Relaxed structures from a DFT study of S on As's site at the Ga core of the 90° Shockley partial in GaAs (F-43m)

They can include metastable forms and reference structures, such as a clean host or a free molecule. Learned potentials proposed many of the starting structures, and made any amorphous part.

The defect in the dipole's cell (As287Ga288S, charge +2, net moment 1 μB), relaxed in r2SCAN:
576
Lattice="19.6274 -19.6999 0.0151 21.968 19.6999 -0.0305 0 0 16.0337" pbc="T T T"
As 20.431 -16.825 0.011
Ga 22.719 -15.992 0.012
As 15.68 -13.533 0.011
As 22.619 -13.537 0.008
Ga 18 -12.709 0.011
As 10.979 -10.256 0.021
As 17.967 -10.248 0.007
Ga 20.287 -9.433 0.005
As 20.322 -6.974 0.003
As 27.199 -6.986 -0.001
Ga 22.639 -6.151 0
Ga 29.503 -6.2 0.017
Ga 8.592 -6.127 0.017
As 8.498 -3.668 0.018
As 22.761 -3.69 -0.003
As 29.561 -3.744 0.011
Ga 3.807 -2.87 0.015
Ga 18.194 -2.875 -0.003
As 18.544 -0.43 -0.007
Ga 1.105 0.417 0.022
As 35.446 2.825 0.003
As 21.137 2.87 -0.007
S 14.352 3.046 -0.007
Ga 23.472 3.712 -0.008
Ga 37.758 3.71 -0.012
Ga 16.637 3.768 0.002
As 30.6 6.103 0.03
As 16.69 6.192 0.006
As 23.581 6.164 -0.004
Ga 19.006 6.986 -0.003
Ga 25.913 6.977 0.001
Ga 32.938 6.954 -0.001
As 12.133 9.42 -0.013
As 19.016 9.432 0.002
As 25.946 9.436 -0.002
Ga 14.429 10.214 0.025
Ga 21.318 10.261 -0.007
Ga 28.272 10.257 0.01
As 21.278 12.716 -0.01
As 28.244 12.721 -0.006
Ga 16.689 13.467 -0.01
Ga 23.582 13.54 -0.013
As 23.471 15.996 -0.022
Ga 18.851 16.8 -0.02
As 3.448 -0.418 0.08
Ga 7.905 0.401 0.064
Ga 30.585 3.618 0.084
As 14.404 12.648 0.068
Ga 31.872 -3.016 0.215
Ga 13.853 0.631 0.257
As 32.43 -0.627 0.725
Ga 11.61 0.643 1.301
As 34.724 -0.617 1.741
As 12.238 -3.578 1.849
Ga 12.175 -6.065 1.942
As 28.787 -0.476 1.946
Ga 24.329 0.428 1.93
As 10.972 2.954 1.878
Ga 8.689 7.023 1.947
As 16.984 -16.816 2.013
Ga 19.288 -15.983 2.017
As 19.169 -13.531 2.013
As 26.039 -13.503 1.99
Ga 14.471 -12.748 2.016
Ga 21.473 -12.712 2.011
As 14.466 -10.265 2.009
As 21.437 -10.257 2.007
As 28.301 -10.251 1.989
Ga 30.61 -9.503 2.002
Ga 9.816 -9.397 2.029
Ga 16.799 -9.436 2.013
Ga 23.736 -9.429 2.007
As 30.605 -7.079 2.008
As 16.839 -6.965 2.015
As 23.766 -6.978 2.004
As 9.827 -6.903 2.015
Ga 19.177 -6.156 2.009
Ga 26.07 -6.172 2
As 5.022 -3.674 2.026
As 19.306 -3.694 2.013
As 26.163 -3.716 1.996
Ga 35.106 -3.036 2.008
Ga 21.644 -2.859 1.999
Ga 28.468 -2.933 2.011
Ga 14.674 -2.81 1.965
As 15.213 -0.385 2.032
As 21.973 -0.411 1.98
Ga 17.508 0.404 2.017
Ga 39.278 0.432 1.975
As 4.236 2.872 2
As 17.689 2.863 1.999
As 24.631 2.874 1.985
Ga 34.156 3.572 2.008
Ga 20.008 3.707 1.988
Ga 27.007 3.671 1.997
Ga 6.483 3.759 1.961
Ga 13.202 3.834 1.999
As 27.086 6.139 2
As 34.1 6.072 1.995
As 13.286 6.242 1.981
As 20.126 6.157 2.002
Ga 29.436 6.942 2.04
Ga 15.585 7.006 2.02
Ga 22.439 6.991 2
As 15.582 9.432 2.026
As 22.471 9.446 2
As 29.461 9.429 2.014
Ga 17.876 10.247 2.008
Ga 24.787 10.271 2
As 17.833 12.691 2.006
As 24.76 12.731 1.995
Ga 20.119 13.527 1.996
Ga 27.078 13.565 2.001
As 20.007 15.979 1.984
Ga 22.287 16.817 1.982
As 21.969 19.274 1.992
Ga 32.889 -6.3 2.115
Ga 7.34 -2.802 2.062
Ga 4.643 0.425 2.067
As 31.706 2.771 2.137
As 32.853 -3.871 2.24
As 7.028 -0.347 2.202
Ga 31.031 0.397 2.453
As 11.766 -0.363 3.61
Ga 11.179 -2.761 3.902
As 38.078 -0.429 3.915
Ga 27.643 0.405 3.902
Ga 35.693 0.416 3.879
As 14.304 2.861 3.945
Ga 9.851 3.822 3.929
As 9.843 6.244 3.938
As 20.443 -16.823 4.021
Ga 22.731 -15.991 4.022
As 15.676 -13.543 4.015
As 22.617 -13.542 4.016
Ga 17.998 -12.717 4.015
Ga 24.903 -12.716 4.009
As 10.98 -10.265 4.026
As 17.97 -10.258 4.013
As 24.862 -10.272 4.008
Ga 27.154 -9.473 3.999
Ga 13.304 -9.396 4.004
Ga 20.288 -9.44 4.011
As 20.325 -6.982 4.009
As 27.155 -7.042 4.005
As 13.324 -6.904 3.98
Ga 29.465 -6.334 4.011
Ga 22.638 -6.153 4.007
Ga 15.677 -6.111 4.013
Ga 8.672 -6.013 4.024
As 29.458 -3.92 4
As 36.237 -3.768 4.031
As 22.757 -3.697 4.002
As 15.773 -3.637 4.017
As 8.698 -3.5 4.026
Ga 3.789 -2.878 4.021
Ga 18.159 -2.854 4.012
Ga 25.073 -2.875 3.998
As 3.465 -0.42 4.034
As 25.343 -0.422 3.972
Ga 1.138 0.424 4.005
Ga 14.058 0.39 4.022
Ga 20.875 0.424 4.015
As 28.145 2.828 4.024
As 21.135 2.875 3.993
As 35.417 2.857 3.996
As 7.579 2.995 3.984
Ga 16.59 3.704 4.005
Ga 23.477 3.707 3.989
Ga 37.756 3.699 3.979
As 16.687 6.15 4.014
As 23.592 6.166 3.999
Ga 32.94 6.941 4.008
Ga 12.135 7.013 3.997
Ga 18.989 6.973 4.007
Ga 25.926 6.988 4
As 12.132 9.438 4.001
As 19.014 9.42 4.007
As 25.968 9.458 4
Ga 14.438 10.201 4.039
Ga 21.313 10.256 4.005
Ga 28.3 10.298 4.009
As 21.274 12.71 4
As 28.306 12.783 3.998
Ga 16.689 13.484 4.018
Ga 23.576 13.535 3.997
As 23.46 15.989 3.988
Ga 18.852 16.819 3.98
As 18.524 -0.409 4.062
Ga 30.568 3.611 4.133
As 30.595 6.097 4.073
As 14.422 12.626 4.078
Ga 31.666 -3.044 4.243
Ga 8.057 0.604 4.28
As 31.15 -0.639 4.771
Ga 10.312 0.62 5.283
As 28.847 -0.625 5.761
As 34.776 -0.481 5.926
Ga 39.252 0.421 5.929
As 10.937 2.929 5.901
Ga 13.212 3.737 5.941
As 16.963 -16.824 6.017
Ga 19.275 -15.994 6.023
As 19.16 -13.538 6.023
As 26.044 -13.499 6.025
Ga 14.508 -12.705 6.019
Ga 21.466 -12.721 6.021
As 21.429 -10.265 6.019
As 28.308 -10.256 6.001
As 14.483 -10.236 6.005
Ga 30.61 -9.488 6.026
Ga 9.816 -9.401 6.029
Ga 16.813 -9.423 6.013
Ga 23.729 -9.442 6.011
As 30.605 -7.059 6.035
As 16.849 -6.96 6.005
As 23.753 -6.992 6.013
As 9.827 -6.907 6.026
Ga 19.184 -6.153 6.011
Ga 26.057 -6.202 6.011
Ga 12.172 -6.067 6.001
As 26.124 -3.756 6.011
As 5.006 -3.698 6.016
As 19.311 -3.696 6.006
As 12.226 -3.574 5.992
Ga 28.424 -3.03 5.986
Ga 21.648 -2.863 6.007
Ga 35.079 -2.944 6.017
Ga 7.315 -2.823 6.014
Ga 14.633 -2.809 6.05
As 21.978 -0.415 6.014
Ga 24.301 0.44 5.996
As 4.242 2.882 6.015
As 17.692 2.867 6.009
As 24.609 2.885 6.003
Ga 20.015 3.697 6.003
Ga 26.971 3.699 5.999
Ga 34.234 3.689 6.038
Ga 6.502 3.765 6.013
As 13.259 6.174 5.986
As 20.123 6.152 6.009
As 27.074 6.16 6.012
As 34.154 6.151 6.011
Ga 8.704 7.011 5.964
Ga 15.556 6.972 6.016
Ga 22.438 6.982 6.004
Ga 29.419 6.97 6.048
As 15.576 9.408 6.038
As 22.471 9.438 6.006
As 29.455 9.448 6.022
Ga 17.871 10.227 6.011
Ga 24.787 10.26 6.004
As 17.841 12.67 6.01
As 24.755 12.719 5.999
Ga 20.119 13.532 6.002
Ga 27.071 13.546 5.997
As 20.008 15.989 5.989
Ga 22.29 16.827 5.991
As 21.98 19.286 5.968
Ga 32.898 -6.289 6.092
As 6.794 -0.404 6.119
Ga 4.495 0.426 6.072
Ga 17.343 0.424 6.057
As 32.866 -3.857 6.172
As 14.942 -0.352 6.162
As 31.906 2.823 6.152
Ga 32.55 0.442 6.459
As 10.292 -0.385 7.635
Ga 10.841 -2.801 7.917
As 25.5 -0.419 7.937
Ga 27.896 0.418 7.896
Ga 35.931 0.39 7.881
Ga 9.869 3.786 7.92
As 20.439 -16.822 8.028
Ga 22.73 -15.991 8.031
As 15.679 -13.531 8.027
As 22.624 -13.536 8.025
Ga 17.999 -12.707 8.029
Ga 24.903 -12.676 8.018
As 10.978 -10.256 8.037
As 17.966 -10.245 8.024
As 24.878 -10.235 8.016
Ga 13.311 -9.423 8.013
Ga 20.286 -9.433 8.022
Ga 27.181 -9.436 8.006
As 20.321 -6.973 8.021
As 27.201 -6.99 8.016
As 13.351 -6.948 7.987
Ga 22.638 -6.151 8.018
Ga 29.506 -6.207 8.034
Ga 8.603 -6.119 8.031
Ga 15.699 -6.148 8.016
As 36.228 -3.794 8.004
As 8.517 -3.652 8.032
As 15.824 -3.688 8.011
As 22.759 -3.69 8.016
As 29.563 -3.749 8.028
Ga 3.814 -2.866 8.032
Ga 18.185 -2.874 8.016
Ga 25.08 -2.861 8.009
As 18.522 -0.426 8.012
As 38.228 -0.437 7.966
Ga 1.11 0.42 8.039
Ga 20.85 0.426 8
As 35.446 2.826 8.02
As 7.631 2.895 8.005
As 21.136 2.873 8.01
As 28.177 2.857 7.982
As 14.318 3.013 8.001
Ga 16.631 3.747 8.009
Ga 23.471 3.713 8.009
Ga 37.758 3.711 8.005
As 30.599 6.104 8.047
As 9.841 6.212 7.963
As 16.701 6.181 8.019
As 23.581 6.166 8.013
Ga 12.135 6.987 7.991
Ga 19.001 6.992 8.012
Ga 25.914 6.979 8.018
Ga 32.937 6.954 8.016
As 12.135 9.413 8.003
As 19.021 9.437 8.018
As 25.949 9.441 8.015
Ga 14.43 10.211 8.042
Ga 21.321 10.266 8.01
Ga 28.276 10.262 8.027
As 21.282 12.72 8.006
As 28.252 12.73 8.011
Ga 16.689 13.467 8.007
Ga 23.586 13.544 8.004
As 23.477 16 7.995
Ga 18.85 16.8 7.996
As 3.459 -0.415 8.098
Ga 7.95 0.435 8.093
Ga 30.582 3.618 8.101
As 14.404 12.647 8.084
Ga 31.872 -3.017 8.232
Ga 13.936 0.623 8.215
As 32.43 -0.627 8.741
Ga 11.558 0.622 9.451
As 34.723 -0.618 9.757
As 12.231 -3.592 9.877
Ga 24.323 0.429 9.947
As 10.957 2.955 9.928
As 16.985 -16.816 10.028
Ga 19.289 -15.983 10.032
As 19.169 -13.531 10.028
As 26.045 -13.501 10.009
Ga 14.471 -12.747 10.032
Ga 21.473 -12.712 10.027
As 14.465 -10.263 10.025
As 21.437 -10.257 10.023
As 28.306 -10.258 10.007
Ga 30.615 -9.512 10.02
Ga 9.814 -9.4 10.046
Ga 16.798 -9.432 10.032
Ga 23.738 -9.431 10.022
As 30.607 -7.086 10.026
As 16.836 -6.96 10.037
As 23.767 -6.98 10.02
As 9.824 -6.906 10.034
Ga 19.174 -6.154 10.027
Ga 26.071 -6.173 10.015
Ga 12.172 -6.078 9.962
As 5.03 -3.668 10.043
As 19.3 -3.691 10.032
As 26.164 -3.717 10.012
Ga 35.105 -3.037 10.024
Ga 21.639 -2.858 10.017
Ga 28.469 -2.935 10.027
Ga 14.658 -2.843 9.993
As 28.789 -0.477 9.962
As 21.963 -0.409 9.998
Ga 17.468 0.427 10.021
Ga 39.275 0.432 9.988
As 4.247 2.875 10.021
As 17.704 2.875 10.014
As 24.625 2.875 10.006
Ga 34.155 3.572 10.024
Ga 20.018 3.707 10.014
Ga 27.003 3.671 10.015
Ga 6.496 3.764 9.992
Ga 13.204 3.832 10.008
As 27.085 6.139 10.017
As 34.1 6.073 10.011
As 13.269 6.242 10.019
As 20.125 6.158 10.016
Ga 8.699 7.014 9.964
Ga 15.575 6.993 10.023
Ga 22.437 6.992 10.017
As 15.581 9.423 10.04
As 22.472 9.448 10.016
As 29.46 9.428 10.031
Ga 17.873 10.245 10.022
Ga 24.789 10.273 10.017
As 17.833 12.69 10.022
As 24.764 12.734 10.011
Ga 20.118 13.526 10.012
Ga 27.082 13.569 10.017
As 20.007 15.978 10
Ga 22.287 16.817 9.997
As 21.964 19.274 10.002
Ga 32.89 -6.302 10.131
Ga 7.351 -2.796 10.077
As 15.148 -0.412 10.072
Ga 4.657 0.429 10.081
Ga 29.434 6.941 10.057
As 7.056 -0.338 10.218
As 31.706 2.771 10.153
As 32.854 -3.873 10.256
Ga 31.032 0.397 10.469
As 11.777 -0.396 11.714
Ga 11.168 -2.796 11.937
As 38.078 -0.43 11.93
Ga 27.644 0.404 11.916
Ga 35.693 0.415 11.896
As 20.441 -16.823 12.035
Ga 22.73 -15.991 12.04
As 15.676 -13.543 12.031
As 22.616 -13.542 12.031
Ga 17.998 -12.718 12.031
Ga 24.903 -12.716 12.026
As 10.98 -10.266 12.043
As 17.97 -10.258 12.029
As 24.862 -10.272 12.024
Ga 27.155 -9.474 12.012
Ga 13.303 -9.397 12.023
Ga 20.288 -9.441 12.027
As 20.326 -6.983 12.024
As 27.156 -7.042 12.02
As 13.322 -6.905 12.003
Ga 29.465 -6.335 12.026
Ga 22.639 -6.154 12.021
Ga 15.673 -6.108 12.04
Ga 8.669 -6.018 12.045
As 29.459 -3.92 12.016
As 36.237 -3.768 12.048
As 22.758 -3.698 12.016
Ga 3.787 -2.878 12.035
Ga 18.152 -2.853 12.031
Ga 25.073 -2.876 12.012
As 3.455 -0.421 12.034
As 25.343 -0.423 11.986
Ga 1.131 0.423 12.011
Ga 20.853 0.425 12.026
As 28.145 2.827 12.04
As 14.299 2.87 11.993
As 21.129 2.875 12.024
As 35.416 2.857 12.012
As 7.583 2.999 12.021
Ga 16.59 3.705 12.012
Ga 23.473 3.706 12.014
Ga 37.755 3.699 11.994
Ga 9.86 3.813 11.978
As 9.844 6.237 11.967
As 16.684 6.15 12.024
As 23.59 6.165 12.016
Ga 32.94 6.94 12.025
Ga 12.132 7.013 12.021
Ga 18.988 6.972 12.019
Ga 25.924 6.987 12.018
As 12.132 9.438 12.032
As 19.013 9.42 12.022
As 25.967 9.456 12.017
Ga 21.312 10.255 12.02
Ga 28.299 10.295 12.027
As 21.273 12.709 12.016
As 28.303 12.781 12.016
Ga 16.689 13.483 12.034
Ga 23.575 13.534 12.012
As 23.459 15.988 12.003
Ga 18.852 16.818 11.996
As 15.764 -3.63 12.054
As 8.689 -3.506 12.05
As 18.488 -0.405 12.071
Ga 14.057 0.406 12.085
Ga 30.569 3.61 12.149
As 30.594 6.096 12.089
Ga 14.438 10.199 12.052
As 14.422 12.625 12.095
Ga 31.667 -3.044 12.259
Ga 8.062 0.611 12.313
As 31.151 -0.64 12.788
Ga 10.296 0.586 13.363
As 28.847 -0.624 13.776
As 34.778 -0.481 13.944
Ga 39.252 0.42 13.944
As 16.961 -16.825 14.033
Ga 19.272 -15.995 14.037
As 19.159 -13.54 14.038
As 26.038 -13.5 14.044
Ga 14.508 -12.706 14.036
Ga 21.465 -12.721 14.037
As 21.428 -10.266 14.034
As 28.304 -10.251 14.018
As 14.484 -10.238 14.023
Ga 30.605 -9.48 14.045
Ga 9.816 -9.402 14.047
Ga 16.814 -9.425 14.03
Ga 23.728 -9.441 14.027
As 16.852 -6.962 14.024
As 23.753 -6.992 14.028
As 9.825 -6.909 14.046
Ga 19.186 -6.154 14.026
Ga 26.057 -6.202 14.026
Ga 12.171 -6.068 14.027
As 26.125 -3.756 14.026
As 4.997 -3.703 14.032
As 19.313 -3.696 14.019
As 12.221 -3.574 14.03
Ga 28.424 -3.029 14.001
Ga 21.65 -2.865 14.021
Ga 35.079 -2.944 14.034
Ga 7.3 -2.819 14.036
As 21.974 -0.417 14.02
Ga 24.298 0.439 14.006
As 4.232 2.878 14.033
As 10.95 2.906 13.96
As 17.663 2.863 14.032
As 24.612 2.883 14.022
Ga 13.21 3.747 13.967
Ga 20.001 3.698 14.033
Ga 26.973 3.698 14.016
Ga 6.49 3.762 14.043
As 13.267 6.175 14.028
As 20.119 6.151 14.024
As 27.074 6.158 14.029
As 34.154 6.151 14.028
Ga 8.695 7.017 13.98
Ga 15.564 6.979 14.025
Ga 22.437 6.98 14.021
As 22.467 9.435 14.022
As 29.455 9.446 14.039
Ga 17.873 10.227 14.027
Ga 24.784 10.256 14.021
As 17.84 12.669 14.026
As 24.75 12.715 14.015
Ga 20.119 13.531 14.018
Ga 27.065 13.542 14.015
As 20.007 15.988 14.005
Ga 22.289 16.826 14.006
As 21.98 19.285 13.981
As 30.603 -7.053 14.054
Ga 32.898 -6.288 14.108
Ga 14.625 -2.782 14.09
As 6.753 -0.405 14.118
Ga 4.469 0.416 14.076
Ga 17.337 0.416 14.09
Ga 34.235 3.688 14.054
Ga 29.42 6.969 14.065
As 15.575 9.411 14.054
As 32.867 -3.856 14.189
As 14.941 -0.309 14.226
As 31.907 2.823 14.168
Ga 32.551 0.442 14.476
As 10.196 -0.401 15.665
Ga 10.807 -2.795 15.938
As 25.499 -0.42 15.95
Ga 27.896 0.418 15.911
Ga 35.933 0.39 15.899
Ga 9.849 3.799 15.942
Ga 24.897 -12.674 16.035
As 24.874 -10.233 16.033
Ga 13.313 -9.425 16.031
Ga 27.175 -9.431 16.022
As 13.353 -6.949 16.007
Ga 15.7 -6.147 16.032
As 36.229 -3.793 16.021
As 15.832 -3.685 16.027
Ga 25.081 -2.862 16.024
As 38.231 -0.436 15.984
Ga 20.863 0.422 16.013
As 7.625 2.88 16.02
As 28.18 2.856 15.998
As 9.831 6.222 15.979
Ga 12.122 6.998 16.013
